Relaxed surfaces of Cu5Si (P-62m)

Miller indices refer to the conventional cell with roughly a = 4.5 Å, c = 4.1 Å. A slab's termination, or an adsorbate's site, needn't be the most stable one. Unless it was free, the lattice is the bulk crystal's, which may come from another functional.

A (0001) slab with CH3 added as an adsorbate (1 C, 45 Cu, 3 H and 9 Si atoms), relaxed in RPBE with the first 27 atoms held:
58
Lattice="0 7.8147 0 -6.7677 3.9073 0 0 0 24.6598" pbc="T T F"
Cu -0.743 1.286 5.787
Cu -2.999 2.621 5.787
Cu -5.282 3.907 5.787
Cu -0.771 3.907 5.787
Cu -2.999 5.194 5.787
Cu -5.255 6.528 5.787
Cu -0.743 6.528 5.787
Cu -3.026 7.815 5.787
Cu -5.255 9.101 5.787
Si 0 0 7.924
Cu -2.256 1.302 7.909
Cu -4.512 2.605 7.909
Cu 0 2.605 7.909
Si -2.256 3.907 7.924
Cu -4.512 5.21 7.909
Cu 0 5.21 7.909
Cu -2.256 6.512 7.909
Si -4.512 7.815 7.924
Cu -0.735 1.273 10.028
Cu -2.991 2.635 10.028
Cu -5.298 3.907 10.028
Cu -0.787 3.907 10.028
Cu -2.991 5.18 10.028
Cu -5.246 6.542 10.028
Cu -0.735 6.542 10.028
Cu -3.042 7.815 10.028
Cu -5.246 9.087 10.028
Cu -2.255 1.302 12.139
Cu -4.512 2.606 12.139
Cu 0 2.604 12.139
Si -2.256 3.907 12.099
Cu -4.512 5.209 12.139
Cu 0 5.211 12.139
Cu -2.255 6.513 12.139
Si -4.512 7.815 12.093
Si 0 0 12.155
Cu -2.988 2.64 14.228
Cu -0.792 3.907 14.228
Cu -2.988 5.175 14.228
Cu -5.242 6.55 14.222
Cu -3.051 7.815 14.222
Cu -5.242 9.08 14.222
Cu -0.735 1.274 14.26
Cu -5.297 3.907 14.26
Cu -0.735 6.541 14.26
Si -2.256 3.907 16.317
Si -4.512 7.814 16.325
Cu 0 2.601 16.354
Cu -4.515 5.208 16.354
Cu 0 5.213 16.354
Cu -2.253 6.514 16.354
Cu -2.254 9.115 16.354
Cu -4.515 10.42 16.354
Si 0 0 16.799
C 0 0 18.763
H -6.252 4.801 19.139
H -1.032 7.815 19.139
H -6.252 10.829 19.139

A (0001) slab with CH3 added as an adsorbate (1 C, 45 Cu, 3 H and 9 Si atoms), relaxed in RPBE with the first 27 atoms held:
58
Lattice="0 7.8147 0 -6.7677 3.9073 0 0 0 24.6598" pbc="T T F"
Si 0 0 5.82
Cu -2.256 1.302 5.758
Cu -4.512 2.605 5.758
Cu 0 2.605 5.758
Si -2.256 3.907 5.82
Cu -4.512 5.21 5.758
Cu 0 5.21 5.758
Cu -2.256 6.512 5.758
Si -4.512 7.815 5.82
Cu -0.734 1.271 7.909
Cu -2.99 2.636 7.909
Cu -5.3 3.907 7.909
Cu -0.788 3.907 7.909
Cu -2.99 5.178 7.909
Cu -5.246 6.544 7.909
Cu -0.734 6.544 7.909
Cu -3.044 7.815 7.909
Cu -5.246 9.086 7.909
Si 0 0 10.028
Cu -2.256 1.302 10.028
Cu -4.512 2.605 10.028
Cu 0 2.605 10.028
Si -2.256 3.907 10.028
Cu -4.512 5.21 10.028
Cu 0 5.21 10.028
Cu -2.256 6.512 10.028
Si -4.512 7.815 10.028
Cu -0.736 1.274 12.134
Cu -5.297 3.907 12.134
Cu -5.249 6.538 12.144
Cu -0.736 6.541 12.134
Cu -3.037 7.815 12.144
Cu -5.249 9.092 12.144
Cu -2.993 2.63 12.155
Cu -0.781 3.907 12.155
Cu -2.993 5.184 12.155
Si 0 0 14.202
Si -2.256 3.907 14.201
Si -4.512 7.815 14.185
Cu -2.232 1.297 14.285
Cu -4.528 2.623 14.285
Cu -0.007 2.582 14.285
Cu -4.528 5.192 14.285
Cu -0.007 5.233 14.285
Cu -2.232 6.518 14.285
Cu -2.997 2.624 16.357
Cu -0.774 3.907 16.357
Cu -2.997 5.191 16.357
Cu -5.24 6.554 16.351
Cu -3.056 7.815 16.351
Cu -5.24 9.076 16.351
Cu -0.73 1.265 16.454
Cu -5.307 3.907 16.454
Cu -0.73 6.55 16.454
C 0 0.001 18.204
H -0.51 0.884 18.627
H -5.747 3.908 18.627
H -0.51 6.932 18.626

A (0001) slab with CH3 added as an adsorbate (1 C, 45 Cu, 3 H and 9 Si atoms), relaxed in RPBE with the first 27 atoms held:
58
Lattice="0 7.8147 0 -6.7677 3.9073 0 0 0 24.6598" pbc="T T F"
Si 0 0 5.82
Cu -2.256 1.302 5.758
Cu -4.512 2.605 5.758
Cu 0 2.605 5.758
Si -2.256 3.907 5.82
Cu -4.512 5.21 5.758
Cu 0 5.21 5.758
Cu -2.256 6.512 5.758
Si -4.512 7.815 5.82
Cu -0.734 1.271 7.909
Cu -2.99 2.636 7.909
Cu -5.3 3.907 7.909
Cu -0.788 3.907 7.909
Cu -2.99 5.178 7.909
Cu -5.246 6.544 7.909
Cu -0.734 6.544 7.909
Cu -3.044 7.815 7.909
Cu -5.246 9.086 7.909
Si 0 0 10.028
Cu -2.256 1.302 10.028
Cu -4.512 2.605 10.028
Cu 0 2.605 10.028
Si -2.256 3.907 10.028
Cu -4.512 5.21 10.028
Cu 0 5.21 10.028
Cu -2.256 6.512 10.028
Si -4.512 7.815 10.028
Cu -0.73 1.279 12.129
Cu -2.999 2.636 12.129
Cu -5.304 3.901 12.149
Cu -0.789 3.896 12.127
Cu -2.982 5.178 12.149
Cu -5.249 6.55 12.149
Cu -0.743 6.55 12.127
Cu -3.039 7.807 12.129
Cu -5.235 9.091 12.127
Cu -2.256 1.302 14.218
Cu -4.512 5.21 14.218
Cu 0 5.21 14.186
Si -0.021 0.021 14.254
Cu -4.493 2.607 14.264
Cu -0.008 2.588 14.264
Si -2.263 3.879 14.254
Cu -2.267 6.528 14.264
Si -4.483 7.823 14.254
Cu -5.283 3.917 16.344
Cu -0.756 3.946 16.318
Cu -3.007 5.188 16.344
Cu -5.246 6.524 16.344
Cu -0.717 6.496 16.318
Cu -5.295 9.095 16.318
Cu -0.767 1.297 16.418
Cu -2.995 2.595 16.418
Cu -3.006 7.83 16.418
C -2.256 1.302 18.134
H -1.236 1.296 18.559
H -2.761 2.189 18.559
H -2.771 8.237 18.559

A (0001) slab (45 Cu and 9 Si atoms), relaxed in RPBE with the first 27 atoms held:
54
Lattice="0 7.8147 0 -6.7677 3.9073 0 0 0 24.6598" pbc="T T F"
Cu -0.743 1.286 5.787
Cu -2.999 2.621 5.787
Cu -5.282 3.907 5.787
Cu -0.771 3.907 5.787
Cu -2.999 5.194 5.787
Cu -5.255 6.528 5.787
Cu -0.743 6.528 5.787
Cu -3.026 7.815 5.787
Cu -5.255 9.101 5.787
Si 0 0 7.924
Cu -2.256 1.302 7.909
Cu -4.512 2.605 7.909
Cu 0 2.605 7.909
Si -2.256 3.907 7.924
Cu -4.512 5.21 7.909
Cu 0 5.21 7.909
Cu -2.256 6.512 7.909
Si -4.512 7.815 7.924
Cu -0.735 1.273 10.028
Cu -2.991 2.635 10.028
Cu -5.298 3.907 10.028
Cu -0.787 3.907 10.028
Cu -2.991 5.18 10.028
Cu -5.246 6.542 10.028
Cu -0.735 6.542 10.028
Cu -3.042 7.815 10.028
Cu -5.246 9.087 10.028
Si 0 0 12.12
Cu -2.256 1.303 12.149
Cu -4.512 2.605 12.149
Cu 0 2.605 12.149
Si -2.256 3.907 12.12
Cu -4.512 5.21 12.149
Cu 0 5.21 12.149
Cu -2.256 6.512 12.149
Si -4.512 7.815 12.12
Cu -0.732 1.269 14.258
Cu -2.988 2.639 14.258
Cu -5.303 3.907 14.258
Cu -0.791 3.907 14.258
Cu -2.988 5.176 14.258
Cu -5.244 6.546 14.258
Cu -0.732 6.547 14.258
Cu -3.047 7.815 14.258
Cu -5.244 9.083 14.258
Si 0 0 16.347
Si -2.256 3.907 16.347
Si -4.512 7.814 16.347
Cu -2.256 1.302 16.418
Cu -4.512 2.604 16.418
Cu 0 2.604 16.418
Cu -4.512 5.209 16.418
Cu 0 5.21 16.417
Cu -2.256 6.512 16.417
